Relaxed surfaces of Sr3CrO5 (P4/ncc)

Miller indices refer to the conventional cell with roughly a = 6.9 Å, c = 11.2 Å. A slab's termination, or an adsorbate's site, needn't be the most stable one. Unless it was free, the lattice is the bulk crystal's, which may come from another functional.

A (101) slab (8 Cr, 40 O and 24 Sr atoms), relaxed in r2SCAN+U with the first 38 atoms held:
72
Lattice="7.0161 0 0 0 13.2279 0 0 0 27.5466" pbc="T T F"
O 1.096 11.179 9.424
O 5.92 0.391 9.674
O 5.262 9.48 9.792
O 4.049 4.271 9.894
O 5.92 6.431 10.591
Sr 3.93 1.771 10.679
Sr 0.422 8.385 10.679
O 6.475 3.573 11.01
Sr 1.754 4.77 10.983
Cr 5.262 4.855 11.036
Cr 1.754 11.469 11.036
Sr 5.262 11.554 11.089
O 2.967 12.751 11.062
Sr 0.422 1.324 11.393
Sr 3.93 7.938 11.393
O 2.412 9.892 11.481
O 0.541 12.053 12.178
O 1.754 6.844 12.28
O 2.412 2.705 12.398
O 4.604 5.144 12.648
O 5.262 1.005 12.766
O 6.475 9.024 12.868
O 4.604 11.185 13.565
Sr 6.595 6.525 13.653
Sr 3.086 13.139 13.653
Cr 1.754 2.994 14.01
O 0.541 4.276 14.036
O 4.049 8.326 13.984
Sr 1.754 9.523 13.957
Cr 5.262 9.608 14.01
Sr 5.262 3.079 14.063
Sr 3.086 6.077 14.367
Sr 6.595 12.691 14.367
O 1.096 1.417 14.455
O 2.967 3.578 15.152
O 1.754 11.597 15.254
O 1.096 7.458 15.372
O 5.92 9.898 15.622
O 3.243 7.586 7.106
O 6.814 12.853 7.142
O 5.285 4.583 7.203
Sr 3.243 3.667 7.633
O 4.294 1.426 7.743
O 0.487 8.162 7.917
Sr 6.463 10.391 7.856
Cr 5.353 0.045 8.028
Sr 5.394 6.665 8.005
Cr 1.847 6.983 7.988
O 4.295 11.801 8.1
Sr 2.024 0.063 8.195
O 1.386 5.272 8.19
Sr 6.667 3.208 8.385
Sr 3.142 9.674 8.598
O 1.733 2.125 9.273
O 2.499 7.466 9.586
O 4.518 0.38 15.46
O 5.284 5.724 15.772
Sr 3.875 11.401 16.448
Sr 0.351 4.637 16.663
Sr 4.993 7.786 16.849
O 5.629 2.574 16.856
O 2.722 9.273 16.949
Sr 1.626 1.179 17.041
Cr 1.663 7.802 17.018
Cr 5.172 0.863 17.058
O 6.533 12.914 17.13
Sr 0.554 10.685 17.191
O 2.718 6.418 17.302
Sr 3.774 4.18 17.412
O 1.734 3.261 17.841
O 3.777 0.259 17.94
O 0.202 8.222 17.904

A (101) slab with H added as an adsorbate (8 Cr, 1 H, 40 O and 24 Sr atoms, net moment 1 μB), relaxed in r2SCAN+U with the first 21 atoms held:
73
Lattice="7.0161 0 0 0 13.2279 0 0 0 27.5466" pbc="T T F"
O 3.243 7.586 7.106
O 6.814 12.853 7.142
O 5.285 4.583 7.203
Sr 3.243 3.667 7.633
O 4.294 1.426 7.743
O 0.487 8.162 7.917
Sr 6.463 10.391 7.856
Cr 5.353 0.045 8.028
Sr 5.394 6.665 8.005
Cr 1.847 6.983 7.988
O 4.295 11.801 8.1
Sr 2.024 0.063 8.195
O 1.386 5.272 8.19
Sr 6.667 3.208 8.385
Sr 3.142 9.674 8.598
O 1.733 2.125 9.273
O 1.096 11.179 9.424
O 2.499 7.466 9.586
O 5.92 0.391 9.674
O 5.262 9.48 9.792
O 4.049 4.271 9.894
O 5.89 6.47 10.549
Sr 3.938 1.828 10.566
Sr 0.419 8.382 10.676
Sr 1.803 4.924 10.843
O 6.558 3.702 10.912
O 2.918 12.785 10.89
Cr 5.255 4.884 11.029
Cr 1.737 11.482 11.047
Sr 5.224 11.661 11.077
Sr 0.405 1.417 11.393
Sr 3.904 7.901 11.48
O 2.449 9.931 11.496
O 0.562 12.062 12.209
O 2.451 2.626 12.361
O 1.708 6.885 12.415
O 5.234 1.028 12.58
O 4.562 5.234 12.635
O 6.463 9.188 12.911
Sr 3.011 0.159 13.446
O 4.4 11.222 13.589
Sr 6.559 6.583 13.684
Cr 1.642 3.145 13.945
Sr 1.793 9.643 13.977
Cr 5.239 9.732 14.029
Sr 5.115 3.004 14.135
O 0.299 4.394 14.245
O 4.119 8.364 14.182
O 0.976 1.447 14.263
Sr 6.482 12.85 14.321
Sr 2.969 6.132 14.44
O 1.07 7.627 15.324
O 4.42 0.73 15.376
O 2.675 3.764 15.399
O 1.72 11.893 15.363
O 5.797 10.175 15.68
O 5.218 5.849 15.982
Sr 3.82 11.599 16.363
Sr 1.723 1.279 16.63
Sr 0.292 4.741 16.605
Sr 4.889 8.004 16.818
O 5.587 2.802 16.891
O 2.629 9.445 16.9
Cr 5.14 1.081 17.011
Cr 1.558 7.979 17.002
O 6.514 13.175 17.03
Sr 0.492 10.905 17.19
Sr 3.767 4.416 17.396
O 2.545 6.553 17.365
O 3.75 0.466 17.88
O 0.112 8.446 17.872
O 1.657 3.28 18.144
H 1.396 3.069 19.044

A (101) slab with H added as an adsorbate (8 Cr, 1 H, 40 O and 24 Sr atoms, net moment 1 μB), relaxed in r2SCAN+U with the first 21 atoms held:
73
Lattice="7.0161 0 0 0 13.2279 0 0 0 27.5466" pbc="T T F"
O 3.243 7.586 7.106
O 6.814 12.853 7.142
O 5.285 4.583 7.203
Sr 3.243 3.667 7.633
O 4.294 1.426 7.743
O 0.487 8.162 7.917
Sr 6.463 10.391 7.856
Cr 5.353 0.045 8.028
Sr 5.394 6.665 8.005
Cr 1.847 6.983 7.988
O 4.295 11.801 8.1
Sr 2.024 0.063 8.195
O 1.386 5.272 8.19
Sr 6.667 3.208 8.385
Sr 3.142 9.674 8.598
O 1.733 2.125 9.273
O 1.096 11.179 9.424
O 2.499 7.466 9.586
O 5.92 0.391 9.674
O 5.262 9.48 9.792
O 4.049 4.271 9.894
O 5.917 6.453 10.547
Sr 3.943 1.827 10.6
Sr 0.427 8.386 10.674
Sr 1.787 4.946 10.812
O 6.566 3.674 10.88
O 2.887 12.813 10.921
Cr 5.272 4.866 11.025
Cr 1.723 11.484 11.055
Sr 5.212 11.664 11.083
Sr 0.389 1.389 11.363
Sr 3.924 7.906 11.47
O 2.454 9.944 11.501
O 0.531 12.082 12.19
O 2.388 2.784 12.403
O 1.752 6.855 12.391
O 5.236 1 12.571
O 4.631 5.177 12.643
O 6.503 9.105 12.91
O 4.473 11.167 13.548
Sr 3.016 0.021 13.551
Sr 6.602 6.536 13.655
Cr 1.703 3.054 13.994
Sr 1.82 9.544 13.997
Cr 5.277 9.673 14.021
O 0.453 4.287 14.138
O 4.164 8.287 14.141
Sr 5.234 2.862 14.25
O 0.974 1.493 14.4
Sr 3.029 6.068 14.39
Sr 6.484 12.77 14.39
O 2.867 3.588 15.24
O 1.106 7.505 15.294
O 1.705 11.744 15.268
O 4.43 0.642 15.351
O 5.833 10.057 15.671
O 5.308 5.761 15.888
Sr 3.828 11.546 16.419
Sr 0.368 4.719 16.616
O 5.858 2.745 16.824
Sr 4.943 7.912 16.776
Sr 1.441 1.182 16.9
O 2.674 9.312 16.868
Cr 1.622 7.858 16.97
Cr 5.009 0.972 17.09
O 6.438 12.959 17.102
O 2.625 6.405 17.229
Sr 0.527 10.819 17.196
Sr 3.933 4.289 17.31
O 3.461 0.211 17.828
O 0.171 8.256 17.852
O 1.806 3.335 18.149
H 1.607 3.205 19.08

A (101) slab with H added as an adsorbate (8 Cr, 1 H, 40 O and 24 Sr atoms, net moment 1 μB), relaxed in r2SCAN+U with the first 21 atoms held:
73
Lattice="7.0161 0 0 0 13.2279 0 0 0 27.5466" pbc="T T F"
O 3.243 7.586 7.106
O 6.814 12.853 7.142
O 5.285 4.583 7.203
Sr 3.243 3.667 7.633
O 4.294 1.426 7.743
O 0.487 8.162 7.917
Sr 6.463 10.391 7.856
Cr 5.353 0.045 8.028
Sr 5.394 6.665 8.005
Cr 1.847 6.983 7.988
O 4.295 11.801 8.1
Sr 2.024 0.063 8.195
O 1.386 5.272 8.19
Sr 6.667 3.208 8.385
Sr 3.142 9.674 8.598
O 1.733 2.125 9.273
O 1.096 11.179 9.424
O 2.499 7.466 9.586
O 5.92 0.391 9.674
O 5.262 9.48 9.792
O 4.049 4.271 9.894
O 5.931 6.443 10.549
Sr 3.943 1.84 10.607
Sr 0.422 8.4 10.647
Sr 1.792 4.972 10.781
O 6.568 3.677 10.884
Cr 5.269 4.867 11.021
Cr 1.733 11.513 11.045
O 2.898 12.841 10.956
Sr 5.207 11.575 11.177
Sr 0.397 1.405 11.345
Sr 3.999 7.971 11.519
O 2.522 9.995 11.476
O 0.542 12.068 12.207
O 2.296 2.777 12.413
O 1.729 6.876 12.362
O 5.246 1.083 12.634
O 4.648 5.135 12.653
O 6.287 8.995 12.759
Sr 3.084 0.095 13.547
Sr 6.593 6.554 13.528
O 4.517 11.304 13.78
Sr 1.761 9.545 13.863
Cr 1.753 3.093 14.066
Sr 5.305 2.974 14.231
Cr 5.252 9.658 14.157
O 0.527 4.348 14.342
O 4.037 8.26 14.261
Sr 2.916 6.077 14.354
Sr 6.521 12.846 14.382
O 1.056 1.526 14.549
O 3.098 3.601 15.087
O 0.945 7.657 15.188
O 1.589 11.634 15.292
O 4.464 0.644 15.459
O 5.222 5.764 15.797
H 5.948 6.33 16.108
O 5.509 10.024 16.083
Sr 3.714 11.541 16.361
Cr 1.296 7.667 16.911
Sr 4.475 7.991 16.867
Sr 1.679 1.182 17.006
O 5.584 2.702 16.999
Sr 0.291 4.591 17.01
O 2.48 6.326 16.994
Cr 5.152 0.968 17.105
O 6.547 13.098 17.112
Sr 0.372 10.819 17.177
O 2.235 9.181 17.254
Sr 3.717 4.235 17.429
O 6.799 7.255 17.684
O 1.789 3.22 17.939
O 3.79 0.291 17.965

A (101) slab with H added as an adsorbate (8 Cr, 1 H, 40 O and 24 Sr atoms, net moment 1 μB), relaxed in r2SCAN+U with the first 21 atoms held:
73
Lattice="7.0161 0 0 0 13.2279 0 0 0 27.5466" pbc="T T F"
O 3.243 7.586 7.106
O 6.814 12.853 7.142
O 5.285 4.583 7.203
Sr 3.243 3.667 7.633
O 4.294 1.426 7.743
O 0.487 8.162 7.917
Sr 6.463 10.391 7.856
Cr 5.353 0.045 8.028
Sr 5.394 6.665 8.005
Cr 1.847 6.983 7.988
O 4.295 11.801 8.1
Sr 2.024 0.063 8.195
O 1.386 5.272 8.19
Sr 6.667 3.208 8.385
Sr 3.142 9.674 8.598
O 1.733 2.125 9.273
O 1.096 11.179 9.424
O 2.499 7.466 9.586
O 5.92 0.391 9.674
O 5.262 9.48 9.792
O 4.049 4.271 9.894
O 5.91 6.462 10.538
Sr 3.943 1.84 10.621
Sr 0.425 8.384 10.665
Sr 1.79 4.93 10.804
O 6.56 3.677 10.893
Cr 5.267 4.877 11.022
O 2.908 12.816 10.95
Cr 1.735 11.494 11.05
Sr 5.215 11.628 11.104
Sr 0.397 1.401 11.356
Sr 3.919 7.897 11.484
O 2.479 9.956 11.48
O 0.536 12.073 12.19
O 1.732 6.86 12.343
O 2.313 2.756 12.379
O 5.251 1.041 12.627
O 4.627 5.176 12.633
O 6.428 9.132 12.906
Sr 3.076 0.075 13.567
Sr 6.619 6.536 13.611
O 4.493 11.182 13.645
Cr 1.773 3.074 14.036
Sr 1.792 9.56 13.954
Cr 5.25 9.649 14.09
O 4.07 8.327 14.177
Sr 5.334 2.966 14.253
O 0.566 4.343 14.29
Sr 2.901 6.06 14.406
Sr 6.54 12.819 14.36
O 1.031 1.515 14.491
O 3.108 3.545 15.069
O 1.018 7.652 15.168
O 1.715 11.754 15.286
O 4.505 0.561 15.436
O 5.202 5.684 15.648
O 5.728 9.984 15.803
H 5.839 6.171 16.231
Sr 3.787 11.445 16.437
Sr 4.481 7.924 16.86
Sr 1.709 1.153 16.962
O 5.618 2.641 16.958
Sr 0.358 4.591 16.991
Cr 1.29 7.651 16.974
Cr 5.179 0.915 17.083
O 2.594 6.329 17.063
O 2.47 9.332 17.098
Sr 0.532 10.798 17.112
O 6.561 13.02 17.086
Sr 3.77 4.231 17.445
O 6.658 6.967 17.535
O 3.815 0.235 17.943
O 1.848 3.178 17.91

A (101) slab with H added as an adsorbate (8 Cr, 1 H, 40 O and 24 Sr atoms, net moment 1 μB), relaxed in r2SCAN+U with the first 21 atoms held:
73
Lattice="7.0161 0 0 0 13.2279 0 0 0 27.5466" pbc="T T F"
O 3.243 7.586 7.106
O 6.814 12.853 7.142
O 5.285 4.583 7.203
Sr 3.243 3.667 7.633
O 4.294 1.426 7.743
O 0.487 8.162 7.917
Sr 6.463 10.391 7.856
Cr 5.353 0.045 8.028
Sr 5.394 6.665 8.005
Cr 1.847 6.983 7.988
O 4.295 11.801 8.1
Sr 2.024 0.063 8.195
O 1.386 5.272 8.19
Sr 6.667 3.208 8.385
Sr 3.142 9.674 8.598
O 1.733 2.125 9.273
O 1.096 11.179 9.424
O 2.499 7.466 9.586
O 5.92 0.391 9.674
O 5.262 9.48 9.792
O 4.049 4.271 9.894
O 5.929 6.447 10.528
Sr 3.94 1.839 10.599
Sr 0.411 8.396 10.647
Sr 1.797 4.981 10.789
O 6.562 3.685 10.893
Cr 5.266 4.878 11.015
Cr 1.734 11.512 11.041
O 2.9 12.84 10.954
Sr 5.21 11.563 11.186
Sr 0.393 1.412 11.345
Sr 3.996 7.97 11.525
O 2.528 10 11.48
O 0.549 12.064 12.212
O 2.294 2.811 12.397
O 1.709 6.88 12.372
O 5.239 1.086 12.632
O 4.628 5.179 12.639
O 6.251 8.996 12.758
Sr 3.067 0.083 13.532
Sr 6.585 6.546 13.556
O 4.539 11.316 13.792
Sr 1.731 9.545 13.852
Cr 1.731 3.102 14.05
Sr 5.251 2.985 14.207
Cr 5.236 9.651 14.187
O 0.466 4.314 14.337
O 3.976 8.303 14.289
Sr 2.915 6.095 14.368
Sr 6.506 12.865 14.371
O 1.08 1.507 14.507
O 3.064 3.631 15.074
O 0.933 7.667 15.193
O 1.585 11.629 15.291
O 4.419 0.667 15.455
O 5.177 5.781 15.789
O 5.487 10 16.127
H 5.875 6.331 16.193
Sr 3.718 11.548 16.341
Sr 1.719 1.16 16.947
Cr 1.238 7.645 16.922
Sr 4.411 7.987 16.91
O 5.534 2.717 16.989
Sr 0.248 4.557 16.981
O 2.443 6.316 17.002
Cr 5.145 0.976 17.093
O 6.554 13.124 17.058
Sr 0.363 10.836 17.182
O 2.162 9.152 17.317
Sr 3.674 4.241 17.43
O 6.735 7.171 17.663
O 1.761 3.186 17.898
O 3.809 0.272 17.971

A (101) slab with H added as an adsorbate (8 Cr, 1 H, 40 O and 24 Sr atoms, net moment 1 μB), relaxed in r2SCAN+U with the first 21 atoms held:
73
Lattice="7.0161 0 0 0 13.2279 0 0 0 27.5466" pbc="T T F"
O 3.243 7.586 7.106
O 6.814 12.853 7.142
O 5.285 4.583 7.203
Sr 3.243 3.667 7.633
O 4.294 1.426 7.743
O 0.487 8.162 7.917
Sr 6.463 10.391 7.856
Cr 5.353 0.045 8.028
Sr 5.394 6.665 8.005
Cr 1.847 6.983 7.988
O 4.295 11.801 8.1
Sr 2.024 0.063 8.195
O 1.386 5.272 8.19
Sr 6.667 3.208 8.385
Sr 3.142 9.674 8.598
O 1.733 2.125 9.273
O 1.096 11.179 9.424
O 2.499 7.466 9.586
O 5.92 0.391 9.674
O 5.262 9.48 9.792
O 4.049 4.271 9.894
Sr 3.936 1.84 10.578
O 5.935 6.433 10.553
Sr 0.435 8.395 10.661
Sr 1.784 4.997 10.799
O 6.569 3.669 10.872
O 2.869 12.839 10.929
Cr 5.272 4.858 11.027
Cr 1.718 11.496 11.055
Sr 5.186 11.627 11.125
Sr 0.383 1.399 11.356
Sr 3.991 7.947 11.491
O 2.503 9.985 11.502
O 0.531 12.078 12.211
O 2.37 2.837 12.395
O 1.763 6.896 12.406
O 5.21 1.076 12.593
O 4.631 5.114 12.657
O 6.44 8.999 12.781
Sr 3.044 0.075 13.513
Sr 6.541 6.604 13.609
O 4.437 11.338 13.7
Sr 1.831 9.488 13.947
Cr 1.656 3.106 13.969
Cr 5.292 9.726 14.003
O 4.211 8.189 14.103
Sr 5.179 2.969 14.184
O 0.409 4.337 14.153
O 0.932 1.545 14.367
Sr 3.005 6.093 14.367
Sr 6.477 12.796 14.371
O 2.813 3.556 15.259
O 1.021 7.517 15.301
O 4.459 0.732 15.418
O 1.713 11.962 15.397
O 5.785 10.242 15.771
O 5.237 5.743 15.942
Sr 3.845 11.562 16.344
Sr 0.316 4.804 16.599
Sr 1.731 1.18 16.713
Sr 4.944 7.995 16.656
O 2.621 9.36 16.789
O 5.641 2.787 16.919
Cr 1.568 7.906 16.96
Cr 5.173 1.066 17.058
O 6.545 13.166 17.103
Sr 0.494 10.861 17.189
O 2.494 6.414 17.254
Sr 3.806 4.364 17.356
O 3.777 0.477 17.931
O 0.137 8.335 17.851
O 1.675 3.286 18.071
H 1.393 3.109 18.971

A (101) slab (8 Cr, 40 O and 24 Sr atoms), relaxed in r2SCAN+U with the first 21 atoms held:
72
Lattice="7.0161 0 0 0 13.2279 0 0 0 27.5466" pbc="T T F"
O 3.243 7.586 7.106
O 6.814 12.853 7.142
O 5.285 4.583 7.203
Sr 3.243 3.667 7.633
O 4.294 1.426 7.743
O 0.487 8.162 7.917
Sr 6.463 10.391 7.856
Cr 5.353 0.045 8.028
Sr 5.394 6.665 8.005
Cr 1.847 6.983 7.988
O 4.295 11.801 8.1
Sr 2.024 0.063 8.195
O 1.386 5.272 8.19
Sr 6.667 3.208 8.385
Sr 3.142 9.674 8.598
O 1.733 2.125 9.273
O 1.096 11.179 9.424
O 2.499 7.466 9.586
O 5.92 0.391 9.674
O 5.262 9.48 9.792
O 4.049 4.271 9.894
O 5.92 6.452 10.505
Sr 3.94 1.842 10.615
Sr 0.428 8.372 10.675
Sr 1.785 4.938 10.819
O 6.564 3.672 10.891
O 2.904 12.817 10.937
Cr 5.279 4.878 11.016
Cr 1.741 11.488 11.047
Sr 5.219 11.645 11.083
Sr 0.398 1.391 11.353
Sr 3.931 7.886 11.472
O 2.477 9.943 11.468
O 0.548 12.065 12.195
O 2.301 2.747 12.382
O 1.746 6.858 12.393
O 5.25 1.031 12.609
O 4.668 5.206 12.636
O 6.486 9.113 12.909
Sr 3.081 0.076 13.56
O 4.473 11.181 13.556
Sr 6.616 6.517 13.723
Sr 1.822 9.559 13.929
Cr 1.777 3.059 14.043
Cr 5.263 9.674 14.023
O 4.127 8.319 14.147
Sr 5.362 2.912 14.257
O 0.566 4.328 14.309
Sr 3.03 6.046 14.419
Sr 6.57 12.759 14.38
O 1.028 1.504 14.507
O 3.139 3.549 15.024
O 1.118 7.624 15.276
O 1.718 11.709 15.304
O 4.55 0.546 15.399
O 5.781 10.075 15.693
O 5.25 5.772 15.859
Sr 3.81 11.483 16.41
Sr 0.281 4.745 16.842
Sr 4.892 7.885 16.796
O 5.623 2.624 16.943
Sr 1.553 1.204 17.028
Cr 1.597 7.871 16.967
O 2.667 9.33 16.989
Cr 5.13 0.918 17.074
O 2.562 6.408 17.212
Sr 0.497 10.743 17.193
O 6.47 12.963 17.151
Sr 3.758 4.234 17.374
O 1.742 3.293 17.79
O 0.121 8.241 17.835
O 3.711 0.31 17.893
